Relaxed surfaces of WV3Al2C2 (P63/mmc)

Miller indices refer to the conventional cell with roughly a = 5.8 Å, c = 13.2 Å. A slab's termination, or an adsorbate's site, needn't be the most stable one. Unless it was free, the lattice is the bulk crystal's, which may come from another functional.

A (10-10) slab (24 Al, 24 C, 36 V and 12 W atoms), relaxed in r2SCAN with the first 52 atoms held:
96
Lattice="5.8467 0 0 0 13.1824 0 0 0 30.7996" pbc="T T F"
C 0 0 11.615
C 2.923 0 11.615
C 0 6.591 11.615
C 2.923 6.591 11.615
Al 1.506 9.887 12.433
Al 4.341 9.887 12.433
V 1.472 1.126 12.453
V 4.374 1.126 12.453
V 1.472 5.465 12.453
V 4.374 5.465 12.453
Al 0 3.296 13.303
Al 2.923 3.296 13.252
V 2.923 7.717 13.29
W 0 7.774 13.303
W 0 12 13.303
V 2.923 12.057 13.29
C 1.462 0 14.147
C 4.385 0 14.147
C 1.462 6.591 14.147
C 4.385 6.591 14.147
V 0 1.126 15.003
W 2.923 1.183 14.991
W 2.923 5.409 14.991
V 0 5.465 15.003
Al 0 9.887 15.042
Al 2.923 9.887 14.991
V 1.451 7.717 15.841
V 4.396 7.717 15.841
V 1.451 12.057 15.841
V 4.396 12.057 15.841
Al 1.417 3.296 15.86
Al 4.429 3.296 15.86
C 0 0 16.678
C 2.923 0 16.678
C 0 6.591 16.678
C 2.923 6.591 16.678
V 1.451 1.126 17.516
V 4.396 1.126 17.516
V 1.451 5.465 17.516
V 4.396 5.465 17.516
Al 1.417 9.887 17.497
Al 4.429 9.887 17.497
Al 0 3.296 18.315
Al 2.923 3.296 18.366
V 0 7.717 18.354
W 2.923 7.774 18.366
W 2.923 12 18.366
V 0 12.057 18.354
C 1.462 0 19.21
C 4.385 0 19.21
C 1.462 6.591 19.21
C 4.385 6.591 19.21
Al 1.399 9.887 7.453
Al 4.448 9.887 7.453
V 0 7.776 8.403
W 2.923 7.85 8.445
W 2.923 11.924 8.445
V 0 11.998 8.403
C 1.466 0.067 8.932
C 4.38 0.067 8.932
C 1.466 6.524 8.932
C 4.38 6.524 8.932
W 0 1.093 9.929
V 2.923 1.067 9.937
W 0 5.498 9.929
V 2.923 5.525 9.937
Al 0 9.887 9.981
Al 2.923 9.887 10.053
Al 1.491 3.296 10.693
Al 4.355 3.296 10.693
V 1.475 7.715 10.786
V 4.371 7.715 10.786
V 1.475 12.058 10.786
V 4.371 12.058 10.786
V 2.923 1.11 20.049
V 2.923 5.481 20.049
W 0 1.164 20.066
W 0 5.427 20.066
Al 0 9.887 20.145
Al 2.923 9.887 20.214
Al 1.521 3.296 20.833
Al 4.326 3.296 20.833
V 1.463 7.651 20.916
V 4.383 7.651 20.916
V 1.463 12.123 20.916
V 4.383 12.123 20.916
C 0 6.674 21.884
C 2.923 6.666 21.862
C 0 13.1 21.884
C 2.923 13.108 21.862
V 1.475 1.171 22.387
V 4.372 1.171 22.387
V 1.475 5.42 22.387
V 4.372 5.42 22.387
Al 0 3.296 23.269
Al 2.923 3.296 23.308

A (10-11) slab (24 Al, 24 C, 36 V and 12 W atoms), relaxed in r2SCAN with the first 36 atoms held:
96
Lattice="5.8467 0 0 2.9233 14.1214 0 0 0 28.9542" pbc="T T F"
V 4.396 7.924 12.097
V 7.298 7.924 12.097
V 5.847 10.326 12.122
W 2.923 10.384 12.131
W 2.923 3.021 12.919
V 5.847 2.972 12.887
Al 1.417 5.305 12.865
Al 4.429 5.305 12.865
C 1.462 1.614 13.282
C 4.385 1.614 13.282
C 2.923 8.675 13.282
C 5.847 8.675 13.282
W 5.847 0.208 13.646
V 2.923 0.256 13.678
Al 4.429 12.045 13.7
Al 7.264 12.045 13.7
W 2.923 6.966 14.434
V 5.847 7.023 14.443
V 4.396 9.425 14.468
V 7.298 9.425 14.468
V 1.472 2.058 15.267
V 4.374 2.058 15.267
Al 2.923 4.37 15.299
Al 5.847 4.388 15.252
C 2.923 0.706 15.646
C 5.847 0.706 15.646
C 4.385 7.767 15.646
C 7.308 7.767 15.646
Al 2.923 11.146 16.04
Al 5.847 11.164 15.992
V 4.396 13.477 16.024
V 7.298 13.477 16.024
V 1.472 6.109 16.823
V 4.374 6.109 16.823
V 2.923 8.511 16.849
W 5.847 8.568 16.858
V 4.318 9.628 7.596
V 7.376 9.628 7.596
Al 1.534 6.978 8.149
Al 4.313 6.978 8.149
C 1.456 3.328 8.405
C 4.39 3.328 8.405
V 2.923 4.69 8.357
W 5.847 4.736 8.424
C 5.847 10.542 8.418
C 2.923 10.601 8.483
W 2.923 2.025 8.97
V 5.847 2.043 8.996
Al 4.38 13.866 8.96
Al 7.313 13.866 8.96
W 5.847 8.736 9.684
V 2.923 8.83 9.718
V 4.403 11.188 9.681
V 7.29 11.188 9.681
Al 2.923 6.211 10.543
V 1.445 3.855 10.557
V 4.401 3.855 10.557
Al 5.847 6.198 10.6
C 2.923 2.489 10.923
C 5.847 2.488 10.939
C 4.396 9.587 10.914
C 7.298 9.587 10.914
Al 2.923 12.978 11.21
V 1.45 1.155 11.33
V 4.397 1.155 11.33
Al 5.847 12.959 11.268
V 2.923 1.175 17.575
W 5.847 1.224 17.618
Al 1.494 3.51 17.653
Al 4.353 3.51 17.653
C 5.847 6.85 18.02
C 2.923 6.859 18.01
C 4.388 13.956 17.987
C 7.305 13.956 17.987
Al 4.344 10.237 18.4
Al 7.35 10.237 18.4
W 5.847 12.547 18.374
V 2.923 12.6 18.38
V 2.923 5.287 19.248
V 4.371 7.659 19.194
V 7.323 7.659 19.194
W 5.847 5.231 19.274
Al 2.923 2.547 19.948
V 1.455 0.254 19.954
V 4.392 0.254 19.954
Al 5.847 2.559 20.031
C 1.463 5.937 20.522
C 4.384 5.937 20.522
C 2.923 13.122 20.492
C 5.847 13.132 20.511
V 4.382 11.782 20.551
V 7.312 11.782 20.551
Al 5.847 9.44 20.786
Al 2.923 9.55 20.751
V 5.847 6.812 21.441
W 2.923 7.025 21.357

A (0001) slab (8 Al, 8 C, 12 V and 4 W atoms), relaxed in r2SCAN with the first 12 atoms held:
32
Lattice="5.8467 0 0 -2.9233 5.0634 0 0 0 25.8095" pbc="T T F"
Al 1.417 0.818 11.848
Al 4.429 0.818 11.848
Al 0 3.376 11.848
Al 2.923 3.427 11.848
V 0 1.675 14.018
W 2.923 1.688 13.961
V -1.472 4.226 14.018
V 1.472 4.226 14.018
C 0 0 15.144
C 2.923 0 15.144
C -1.462 2.532 15.144
C 1.462 2.532 15.144
W 0 3.376 7.414
V 1.457 0.841 7.463
V 4.39 0.841 7.463
V 2.923 3.381 7.463
C 0 0 8.508
C -1.46 2.533 8.526
C 1.46 2.533 8.526
C 0 5.062 8.526
V 0 1.677 9.666
W 2.923 1.688 9.717
V -1.471 4.225 9.666
V 1.471 4.225 9.666
V 1.448 0.836 16.266
V 4.399 0.836 16.266
W 0 3.376 16.349
V 2.923 3.391 16.266
Al 2.923 1.688 18.392
Al 0 1.627 18.452
Al -1.515 4.25 18.452
Al 1.515 4.25 18.452

A (10-12) slab (24 Al, 24 C, 36 V and 12 W atoms), relaxed in r2SCAN with the first 44 atoms held:
96
Lattice="5.8467 0 0 0 16.6231 0 0 0 27.435" pbc="T T F"
V 1.451 10.836 11.377
V 4.396 10.836 11.377
Al 1.417 13.566 11.385
Al 4.429 13.566 11.385
C 1.462 0.6 12.034
C 4.385 0.6 12.034
V 2.923 2.015 12.041
C 1.462 8.912 12.034
C 4.385 8.912 12.034
V 0 15.809 12.028
W 2.923 15.771 11.983
W 0 2.052 12.086
Al 1.506 4.257 12.683
Al 4.341 4.257 12.683
V 1.472 6.987 12.692
V 4.374 6.987 12.692
Al 0 12.07 13.332
W 0 9.335 13.424
V 2.923 9.283 13.399
Al 2.923 12.039 13.373
C 0 7.369 14.042
C 2.923 7.369 14.042
V 1.451 14.278 14.02
V 4.396 14.278 14.02
C 0 15.681 14.042
C 2.923 15.681 14.042
V 1.451 0.461 14.064
V 4.396 0.461 14.064
Al 2.923 2.699 14.711
W 0 5.403 14.66
V 2.923 5.456 14.685
Al 0 2.668 14.752
V 1.472 7.752 15.392
V 4.374 7.752 15.392
Al 1.506 10.481 15.401
Al 4.341 10.481 15.401
C 1.462 5.827 16.05
C 4.385 5.827 16.05
W 0 12.687 15.998
V 2.923 12.724 16.043
C 1.462 14.139 16.05
C 4.385 14.139 16.05
V 0 15.553 16.056
W 2.923 15.591 16.101
Al 1.478 0.071 7.418
Al 4.341 0.059 7.438
C 1.454 3.693 7.85
C 4.371 3.692 7.854
W 5.838 2.268 8.021
V 2.915 2.292 8.056
V 5.834 4.997 8.204
C 4.441 11.965 8.161
W 2.911 5.033 8.275
Al 1.388 7.282 8.645
Al 4.438 7.274 8.655
V 4.456 10.182 8.701
V 1.431 10.111 8.796
Al 2.872 15.139 9.257
Al 5.843 15.131 9.334
V 0.026 12.347 9.397
W 2.972 12.403 9.39
V 1.469 0.727 10.039
V 4.367 0.729 10.039
C 2.918 2.117 10.04
C 5.842 2.119 10.022
C 2.939 10.459 9.994
C 5.844 10.467 10.044
V 1.475 3.538 10.054
V 4.366 3.539 10.059
W 2.927 8.48 10.625
Al 0.002 5.797 10.72
V 5.844 8.536 10.673
Al 2.921 5.769 10.775
Al 1.433 1.15 16.743
V 1.464 3.875 16.701
V 4.386 3.895 16.71
Al 4.415 1.157 16.775
V 0.011 6.139 17.399
W 2.911 6.216 17.436
Al 5.844 9.033 17.371
Al 2.924 8.986 17.469
V 1.472 11.302 17.891
V 4.364 11.307 17.885
C 0.002 4.245 18.06
C 2.937 4.238 18.084
V 1.457 13.965 18.053
V 4.377 13.968 18.054
C 2.917 12.617 18.216
C 5.841 12.608 18.22
W 2.983 2.331 18.742
V 0.026 2.408 18.73
Al 5.833 16.217 18.695
Al 2.879 16.189 18.793
V 1.458 4.81 19.216
V 4.42 4.608 19.341
C 4.436 2.838 19.964

A (20-21) slab (40 Al, 40 C, 60 V and 20 W atoms), relaxed in r2SCAN with the first 76 atoms held:
160
Lattice="5.8467 0 0 2.9233 26.8467 0 0 0 29.2682" pbc="T T F"
Al 2.923 1.973 11.903
Al 5.847 1.963 11.953
Al 4.341 15.382 11.978
Al 7.353 15.382 11.978
C 2.923 11.991 12.16
C 5.847 11.991 12.16
C 4.385 25.414 12.16
C 7.308 25.414 12.16
Al 1.506 8.6 12.343
Al 4.341 8.6 12.343
Al 2.923 22.009 12.418
Al 5.847 22.019 12.368
V 2.923 6.308 12.775
W 5.847 6.361 12.798
V 4.374 19.727 12.793
V 7.319 19.727 12.793
V 1.472 12.938 13.195
V 4.374 12.938 13.195
V 2.923 26.358 13.214
W 5.847 26.416 13.212
C 1.462 5.04 13.404
C 4.385 5.04 13.404
C 2.923 18.464 13.404
C 5.847 18.464 13.404
W 5.847 10.511 13.595
V 2.923 10.569 13.593
V 4.374 23.989 13.612
V 7.319 23.989 13.612
W 2.923 3.72 14.009
V 5.847 3.773 14.032
V 4.374 17.2 14.014
V 7.319 17.2 14.014
Al 2.923 14.919 14.389
Al 5.847 14.909 14.439
Al 1.417 1.481 14.465
Al 4.429 1.481 14.465
C 1.462 11.513 14.647
C 4.385 11.513 14.647
C 2.923 24.937 14.647
C 5.847 24.937 14.647
Al 4.341 21.546 14.829
Al 7.353 21.546 14.829
Al 2.923 8.118 14.854
Al 5.847 8.108 14.904
V 1.451 5.827 15.279
V 4.396 5.827 15.279
V 2.923 19.253 15.261
W 5.847 19.307 15.284
W 2.923 12.516 15.698
V 5.847 12.457 15.7
V 4.374 25.884 15.682
V 7.319 25.884 15.682
C 2.923 4.563 15.89
C 5.847 4.563 15.89
C 4.385 17.986 15.89
C 7.308 17.986 15.89
V 1.451 10.088 16.098
V 4.396 10.088 16.098
V 2.923 23.515 16.08
W 5.847 23.457 16.081
V 1.451 3.299 16.5
V 4.396 3.299 16.5
W 2.923 16.666 16.495
V 5.847 16.719 16.518
Al 2.923 1.008 16.926
Al 5.847 1.018 16.876
Al 4.429 14.427 16.951
Al 7.264 14.427 16.951
C 2.923 11.036 17.133
C 5.847 11.036 17.133
C 4.385 24.459 17.133
C 7.308 24.459 17.133
Al 1.417 7.645 17.315
Al 4.429 7.645 17.315
Al 2.923 21.064 17.34
Al 5.847 21.054 17.39
Al 1.403 9.517 7.476
Al 4.444 9.517 7.476
V 5.847 7.257 8.004
W 2.923 7.317 8.067
C 1.467 5.918 8.297
C 4.38 5.918 8.297
W 2.923 11.355 8.819
V 5.847 11.432 8.794
V 4.449 24.904 8.885
V 7.244 24.904 8.885
V 2.923 4.741 9.09
W 5.847 4.717 9.072
Al 1.465 2.462 9.489
Al 4.381 2.462 9.489
C 1.465 12.57 9.547
C 4.382 12.57 9.547
C 2.923 25.945 9.543
C 5.847 26.015 9.591
Al 5.847 9.045 9.946
Al 4.455 22.378 9.873
Al 7.238 22.378 9.873
Al 2.923 9.04 10.012
V 1.479 6.762 10.332
V 4.368 6.762 10.332
W 2.923 20.218 10.516
V 5.847 20.161 10.48
V 2.923 13.363 10.724
W 5.847 13.397 10.724
V 4.369 26.795 10.677
V 7.325 26.795 10.677
C 4.381 18.836 10.762
C 7.312 18.836 10.762
C 2.923 5.486 10.941
C 5.847 5.485 10.925
V 1.474 11.048 11.129
V 4.372 11.048 11.129
W 2.923 24.374 11.093
V 5.847 24.471 11.097
V 1.474 4.247 11.563
V 4.373 4.247 11.563
V 2.923 17.687 11.582
W 5.847 17.655 11.568
W 2.923 5.416 17.743
V 5.847 5.354 17.71
V 4.387 18.741 17.733
V 7.306 18.741 17.733
V 1.449 12.014 18.166
V 4.398 12.014 18.166
W 2.923 25.441 18.195
V 5.847 25.392 18.168
C 1.458 4.116 18.355
C 4.389 4.116 18.355
C 2.923 17.612 18.512
C 5.847 17.609 18.5
W 2.923 9.627 18.637
V 5.847 9.679 18.61
V 4.387 23.09 18.599
V 7.306 23.09 18.599
V 4.39 16.303 18.796
V 7.303 16.303 18.796
W 5.847 2.798 18.982
V 2.923 2.855 18.973
Al 1.52 0.559 19.333
Al 4.326 0.559 19.333
Al 2.923 14.036 19.445
Al 5.847 14.142 19.394
C 2.923 23.868 19.737
C 5.847 23.879 19.716
Al 5.847 7.116 19.789
C 1.462 10.533 19.753
C 4.385 10.533 19.753
Al 2.923 7.142 19.877
V 1.466 4.849 20.229
V 4.381 4.849 20.229
W 5.847 11.748 20.398
V 2.923 11.542 20.521
V 4.399 25.011 20.462
V 7.294 25.011 20.462
C 2.923 3.703 20.971
C 5.847 3.707 20.991
V 1.475 2.376 21.254
V 4.371 2.376 21.254
Al 5.847 0.11 21.711
Al 2.923 0.101 21.753

A (20-23) slab (40 Al, 40 C, 60 V and 20 W atoms), relaxed in r2SCAN with the first 60 atoms held:
160
Lattice="5.8467 0 0 2.9233 30.4277 0 0 0 25.7082" pbc="T T F"
V 1.451 4.317 10.824
V 4.396 4.317 10.824
Al 2.923 9.409 10.843
V 2.923 19.522 10.84
W 5.847 19.479 10.801
Al 4.429 24.636 10.821
Al 7.264 24.636 10.821
Al 5.847 9.384 10.888
V 1.472 14.507 10.851
V 4.374 14.507 10.851
V 5.847 29.712 10.868
W 2.923 29.767 10.885
C 1.462 12.686 11.757
C 4.385 12.686 11.757
C 2.923 27.9 11.757
C 5.847 27.9 11.757
Al 2.923 15.988 12.627
W 2.923 26.033 12.629
V 5.847 26.088 12.647
Al 1.506 0.736 12.693
Al 4.341 0.736 12.693
W 2.923 5.893 12.713
V 5.847 5.85 12.674
V 1.451 10.865 12.663
V 4.396 10.865 12.663
Al 5.847 15.963 12.671
V 4.374 21.055 12.69
V 7.319 21.055 12.69
C 1.462 4.447 12.854
C 4.385 4.447 12.854
C 2.923 19.661 12.854
C 5.847 19.661 12.854
V 2.923 3.044 13.034
W 5.847 3.001 12.995
Al 1.417 8.158 13.015
Al 4.429 8.158 13.015
V 4.374 18.267 13.018
V 7.319 18.267 13.018
Al 5.847 23.359 13.037
V 4.396 28.457 13.045
V 7.298 28.457 13.045
V 5.847 13.234 13.061
W 2.923 13.29 13.079
Al 2.923 23.334 13.081
C 2.923 11.422 13.951
C 5.847 11.422 13.951
C 4.385 26.636 13.951
C 7.308 26.636 13.951
W 2.923 9.555 14.823
V 5.847 9.61 14.841
Al 5.847 29.938 14.821
V 1.472 4.577 14.884
V 4.374 4.577 14.884
Al 1.417 14.686 14.887
Al 4.429 14.686 14.887
V 2.923 19.8 14.868
W 5.847 19.843 14.907
V 4.374 24.815 14.857
V 7.319 24.815 14.857
Al 2.923 29.913 14.865
C 1.527 15.153 7.491
C 2.921 30.389 7.52
Al 5.793 18.505 8.222
Al 1.475 3.264 8.283
Al 4.369 3.263 8.284
C 1.453 6.925 8.29
C 4.385 6.924 8.287
V 1.54 13.47 8.295
Al 2.907 18.505 8.316
C 2.914 22.138 8.299
C 5.836 22.134 8.312
W 5.851 28.537 8.348
V 2.922 28.693 8.258
V 4.355 13.433 8.382
V 2.917 8.284 8.454
W 5.841 8.316 8.516
V 4.391 23.478 8.458
V 7.283 23.476 8.461
V 1.435 0.507 8.622
V 4.411 0.505 8.628
W 2.921 5.547 8.641
Al 1.511 10.6 8.621
Al 4.321 10.609 8.614
W 5.89 15.764 8.619
Al 5.841 25.825 8.573
V 5.845 5.56 8.666
V 2.948 15.719 8.659
V 4.379 20.818 8.652
V 7.296 20.816 8.653
Al 2.916 25.795 8.681
C 5.865 13.942 9.527
C 4.383 29.153 9.542
C 7.313 29.152 9.547
C 2.923 13.955 9.58
Al 2.923 2.028 10.428
Al 5.847 2.054 10.367
W 5.849 12.066 10.421
Al 7.328 17.21 10.414
V 1.445 7.097 10.495
V 4.401 7.097 10.494
V 2.922 12.124 10.46
Al 4.36 17.226 10.453
V 5.844 22.31 10.479
W 2.922 22.363 10.498
V 4.394 27.325 10.469
V 7.296 27.326 10.469
C 2.923 5.698 10.648
C 5.846 5.69 10.664
C 4.379 20.91 10.665
C 7.311 20.911 10.666
C 2.923 3.203 15.042
C 4.379 18.412 15.043
C 7.311 18.411 15.042
C 5.846 3.198 15.06
V 1.476 1.798 15.214
V 4.37 1.798 15.213
V 1.448 12 15.232
V 4.394 12 15.233
W 2.922 16.96 15.213
V 5.844 17.011 15.227
V 2.921 27.199 15.245
Al 2.924 6.836 15.322
Al 5.847 6.868 15.288
Al 4.361 22.096 15.255
Al 7.329 22.111 15.294
W 5.848 27.254 15.29
C 2.922 25.368 16.122
C 1.45 10.171 16.159
C 4.398 10.169 16.163
C 5.863 25.38 16.187
V 2.921 3.326 17.037
Al 2.918 13.541 17.017
V 2.949 23.605 17.046
W 5.844 3.351 17.069
V 1.435 8.369 17.062
V 4.413 8.366 17.065
Al 5.842 13.489 17.142
V 4.379 18.504 17.057
V 7.3 18.505 17.056
W 5.893 23.555 17.092
Al 4.319 28.711 17.095
Al 7.36 28.721 17.089
W 2.918 0.573 17.194
V 5.841 0.612 17.249
V 7.283 15.845 17.249
V 2.922 10.74 17.329
V 4.397 15.843 17.251
V 4.346 25.885 17.328
C 1.462 1.968 17.419
C 4.377 1.968 17.417
Al 1.479 5.625 17.422
Al 4.366 5.624 17.425
C 2.916 17.181 17.412
C 5.839 17.19 17.395
Al 2.914 20.82 17.392
V 7.392 25.853 17.412
W 5.849 10.679 17.458
Al 5.8 20.813 17.487
C 5.848 8.892 18.215
C 7.376 24.17 18.218

A (20-23) slab (40 Al, 40 C, 60 V and 20 W atoms), relaxed in r2SCAN with the first 60 atoms held:
160
Lattice="5.8467 0 0 2.9233 30.4277 0 0 0 26.1578" pbc="T T F"
V 1.451 2.049 11.818
V 4.396 2.049 11.818
W 5.847 7.027 11.757
V 2.923 7.083 11.775
Al 1.506 12.159 11.821
Al 4.341 12.159 11.821
W 2.923 17.316 11.841
V 5.847 17.272 11.802
V 4.396 22.287 11.791
V 7.298 22.287 11.791
Al 2.923 27.411 11.755
Al 5.847 27.385 11.799
C 2.923 0.656 11.982
C 5.847 0.656 11.982
C 4.385 15.87 11.982
C 7.308 15.87 11.982
W 5.847 14.424 12.123
Al 4.429 19.58 12.143
Al 7.264 19.58 12.143
V 4.374 29.69 12.146
V 7.319 29.69 12.146
Al 5.847 4.328 12.209
Al 2.923 4.354 12.165
V 1.472 9.452 12.173
V 4.374 9.452 12.173
V 2.923 14.467 12.162
W 2.923 24.712 12.207
V 5.847 24.656 12.189
C 1.462 7.631 13.079
C 4.385 7.631 13.079
C 2.923 22.845 13.079
C 5.847 22.845 13.079
Al 2.923 10.933 13.949
W 2.923 0.838 14.035
V 5.847 0.795 13.996
V 1.451 5.81 13.985
V 4.396 5.81 13.985
Al 5.847 10.908 13.993
V 4.374 15.999 14.012
V 7.319 15.999 14.012
W 2.923 20.977 13.951
V 5.847 21.033 13.969
Al 4.429 26.109 14.015
Al 7.264 26.109 14.015
C 2.923 14.606 14.176
C 5.847 14.606 14.176
C 4.385 29.82 14.176
C 7.308 29.82 14.176
Al 1.417 3.103 14.336
Al 4.429 3.103 14.336
V 1.472 13.212 14.34
V 4.374 13.212 14.34
W 2.923 28.373 14.317
W 2.923 8.234 14.4
V 5.847 8.179 14.383
Al 2.923 18.278 14.403
Al 5.847 18.304 14.359
V 4.396 23.402 14.367
V 7.298 23.402 14.367
V 5.847 28.417 14.356
C 4.387 18.333 7.429
C 7.306 18.333 7.429
V 5.847 9.608 7.487
Al 1.437 14.682 7.483
Al 4.41 14.682 7.483
W 2.923 9.182 7.589
V 2.923 19.675 7.599
V 4.324 24.68 7.617
V 7.369 24.68 7.617
W 5.847 19.715 7.663
Al 4.315 21.974 7.74
Al 7.378 21.974 7.74
Al 5.847 7.062 7.753
W 2.923 16.945 7.791
V 5.847 16.972 7.821
Al 2.923 6.637 7.947
C 1.47 10.206 8.571
C 4.376 10.206 8.571
C 2.923 25.495 8.646
C 5.847 25.46 8.576
Al 5.847 13.438 9.515
W 5.847 23.475 9.537
C 1.465 1.877 9.617
C 4.382 1.877 9.617
V 1.47 8.313 9.633
V 4.377 8.313 9.633
Al 2.923 13.433 9.574
V 4.4 18.506 9.636
V 7.294 18.506 9.636
V 2.923 23.557 9.586
Al 4.382 28.65 9.622
Al 7.311 28.65 9.622
V 2.923 3.255 9.74
C 2.923 17.093 9.788
C 5.847 17.094 9.805
W 5.847 3.257 9.853
Al 1.443 5.57 9.869
Al 4.403 5.57 9.869
V 2.923 10.669 9.923
W 5.847 10.73 9.923
V 4.402 25.901 9.923
V 7.292 25.901 9.923
W 2.923 0.492 9.975
V 5.847 0.504 9.993
V 4.398 15.712 9.988
V 7.296 15.712 9.988
Al 2.923 20.839 9.991
Al 5.847 20.816 10.042
C 2.923 8.907 10.899
C 5.847 8.925 10.895
C 4.394 24.119 10.882
C 7.299 24.119 10.882
C 2.923 6.346 15.279
C 5.847 6.358 15.271
C 4.394 21.582 15.27
C 7.299 21.582 15.27
W 2.923 4.532 16.245
V 5.847 4.597 16.234
Al 1.424 9.624 16.188
Al 4.423 9.624 16.188
V 2.923 14.783 16.17
W 5.847 14.832 16.225
V 4.388 19.801 16.233
V 7.305 19.801 16.233
Al 2.923 24.93 16.172
V 4.387 29.923 16.177
V 7.307 29.923 16.177
C 1.465 13.392 16.329
C 4.381 13.392 16.329
Al 5.847 24.918 16.262
V 4.398 27.259 16.367
V 7.296 27.259 16.367
Al 5.847 1.796 16.515
W 2.923 11.932 16.517
V 5.847 11.984 16.536
C 2.923 28.597 16.529
C 5.847 28.602 16.522
Al 2.923 1.785 16.602
V 1.45 6.95 16.567
V 4.397 6.95 16.567
Al 4.374 17.04 16.581
Al 7.32 17.04 16.581
V 2.923 22.107 16.597
W 5.847 22.196 16.624
C 2.923 20.211 17.537
C 1.462 5.037 17.592
C 4.385 5.037 17.592
C 5.847 20.213 17.575
V 1.45 13.401 18.294
V 4.396 13.401 18.294
Al 2.923 8.441 18.435
Al 5.847 8.57 18.403
V 4.364 21.184 18.42
V 7.33 21.184 18.42
V 1.462 10.797 18.548
V 4.385 10.797 18.548
V 2.923 5.734 18.647
W 5.847 5.983 18.593
C 2.923 12.138 18.739
C 5.847 12.132 18.714

A (10-12) slab (24 Al, 24 C, 36 V and 12 W atoms), relaxed in r2SCAN with the first 32 atoms held:
96
Lattice="5.8467 0 0 0 16.6231 0 0 0 26.1457" pbc="T T F"
Al 0 15.124 11.426
Al 2.923 15.155 11.385
V 0 12.367 11.452
W 2.923 12.42 11.477
V 1.472 0.739 12.074
V 4.374 0.739 12.074
C 0 2.142 12.095
C 2.923 2.142 12.095
V 1.472 3.545 12.117
V 4.374 3.545 12.117
C 0 10.454 12.095
C 2.923 10.454 12.095
V 0 8.541 12.738
W 2.923 8.488 12.713
Al 0 5.784 12.764
Al 2.923 5.753 12.805
V 1.451 10.836 13.445
V 4.396 10.836 13.445
Al 1.417 13.566 13.454
Al 4.429 13.566 13.454
C 1.462 0.6 14.103
C 4.385 0.6 14.103
V 2.923 2.015 14.109
C 1.462 8.912 14.103
C 4.385 8.912 14.103
V 0 15.809 14.096
W 2.923 15.771 14.052
W 0 2.052 14.154
Al 1.506 4.257 14.752
Al 4.341 4.257 14.752
V 1.472 6.987 14.76
V 4.374 6.987 14.76
Al 0 1.544 7.379
Al 2.923 1.556 7.471
V 2.923 15.3 7.576
W 0 15.264 7.723
C 0 13.342 7.836
C 0 5.183 7.924
C 2.923 5.193 7.911
V 1.458 3.833 8.092
V 4.389 3.833 8.092
C 2.923 13.501 8.064
V 1.445 6.496 8.255
V 4.402 6.496 8.255
Al 0 8.826 8.664
W 0 11.604 8.74
Al 2.923 8.772 8.769
V 2.923 11.728 8.768
Al 1.499 0.046 9.444
Al 4.347 0.046 9.444
V 1.443 13.945 9.353
V 4.403 13.945 9.353
W 0 2.222 10.051
V 2.923 2.269 10.111
C 1.465 3.667 10.098
C 4.382 3.667 10.098
V 0 5.077 10.096
W 2.923 5.137 10.122
C 1.449 11.98 10.083
C 4.398 11.98 10.083
V 1.459 10.058 10.746
V 4.388 10.058 10.746
Al 1.397 7.355 10.751
Al 4.45 7.355 10.751
Al 2.923 12.038 15.422
Al 0 12.055 15.378
W 0 9.325 15.534
V 2.923 9.301 15.463
V 1.444 0.485 16.111
V 4.403 0.485 16.111
C 0 7.358 16.149
C 2.923 7.378 16.075
V 1.448 14.298 16.08
V 4.399 14.298 16.08
C 0 15.716 16.103
C 2.923 15.717 16.12
Al 2.923 2.657 16.686
W 0 5.397 16.811
V 2.923 5.446 16.764
Al 0 2.679 16.874
V 1.532 7.654 17.412
V 4.315 7.654 17.412
Al 1.516 10.567 17.493
Al 4.331 10.567 17.493
W 0 12.841 17.877
V 2.923 12.866 17.944
V 0 15.59 18.097
W 2.923 15.601 18.125
C 1.485 5.896 18.159
C 4.361 5.896 18.159
C 1.457 14.187 18.297
C 4.39 14.187 18.297
V 1.723 4.038 18.54
V 4.123 4.038 18.54
Al 1.496 1.241 18.784
Al 4.35 1.241 18.784
